Relaxed surfaces of Sc2Ca6O9 (P-31m)

Miller indices refer to the conventional cell with roughly a = 5.7 Å, c = 8.2 Å. A slab's termination, or an adsorbate's site, needn't be the most stable one. Unless it was free, the lattice is the bulk crystal's, which may come from another functional.

A (2-1-12) slab (30 Ca, 45 O and 10 Sc atoms), relaxed in r2SCAN:
85
Lattice="9.8813 0 0 0 9.9381 0 0 0 24.6913" pbc="T T F"
Ca 3.168 0 7.539
O 8.452 4.969 7.471
Ca 6.76 0 7.564
O 4.948 1.642 7.632
Ca 3.292 3.333 7.638
Ca 3.292 6.605 7.638
O 4.948 8.296 7.632
O 1.558 1.972 7.683
Ca 6.634 3.374 7.717
O 4.974 4.969 7.682
Ca 6.634 6.564 7.717
O 1.558 7.966 7.683
O 1.418 4.969 7.779
Sc 9.832 3.299 7.888
Sc 9.832 6.639 7.888
O 8.244 1.907 7.959
O 8.244 8.031 7.959
O 6.782 0 9.795
O 3.262 0 9.899
O 9.836 3.152 9.91
O 9.836 6.786 9.91
Ca 1.582 1.596 9.955
Ca 4.949 1.6 9.998
Sc 8.174 1.632 10.037
O 3.3 3.319 9.996
Ca 1.62 4.969 10.026
Ca 5.045 4.969 9.996
O 3.3 6.619 9.996
Ca 1.582 8.342 9.955
Ca 4.949 8.338 9.998
Sc 8.174 8.306 10.037
O 9.597 0 10.193
O 6.582 3.101 10.165
O 6.582 6.837 10.165
O 8.164 1.858 12.209
O 5.14 4.969 12.214
O 8.164 8.08 12.209
Ca 3.352 0 12.299
O 1.609 1.65 12.346
Sc 6.55 3.306 12.346
Ca 9.794 3.363 12.295
O 1.609 4.969 12.346
Sc 6.55 6.632 12.346
Ca 9.794 6.576 12.295
O 1.609 8.288 12.346
Ca 9.747 0 12.393
Ca 3.305 3.363 12.396
Ca 3.305 6.576 12.396
O 4.935 1.858 12.482
O 7.959 4.969 12.477
O 4.935 8.08 12.482
O 3.503 0 14.498
O 6.517 3.101 14.526
O 6.517 6.837 14.526
Ca 1.635 1.596 14.736
Sc 4.926 1.632 14.654
Ca 8.15 1.6 14.693
O 9.799 3.319 14.695
Ca 1.598 4.969 14.666
Ca 8.054 4.969 14.696
O 9.799 6.619 14.695
Ca 1.635 8.342 14.736
Sc 4.926 8.306 14.654
Ca 8.15 8.338 14.693
O 9.837 0 14.793
O 3.263 3.152 14.781
O 3.263 6.786 14.781
O 6.317 0 14.897
O 4.855 1.907 16.732
O 4.855 8.031 16.732
Sc 3.268 3.299 16.803
Sc 3.268 6.639 16.803
O 1.8 4.969 16.912
O 1.66 1.972 17.009
Ca 6.465 3.374 16.975
O 8.126 4.969 17.01
Ca 6.465 6.564 16.975
O 1.66 7.966 17.009
Ca 6.339 0 17.127
O 8.151 1.642 17.059
Ca 9.807 3.333 17.054
Ca 9.807 6.605 17.054
O 8.151 8.296 17.059
Ca 0.05 0 17.153
O 4.647 4.969 17.221
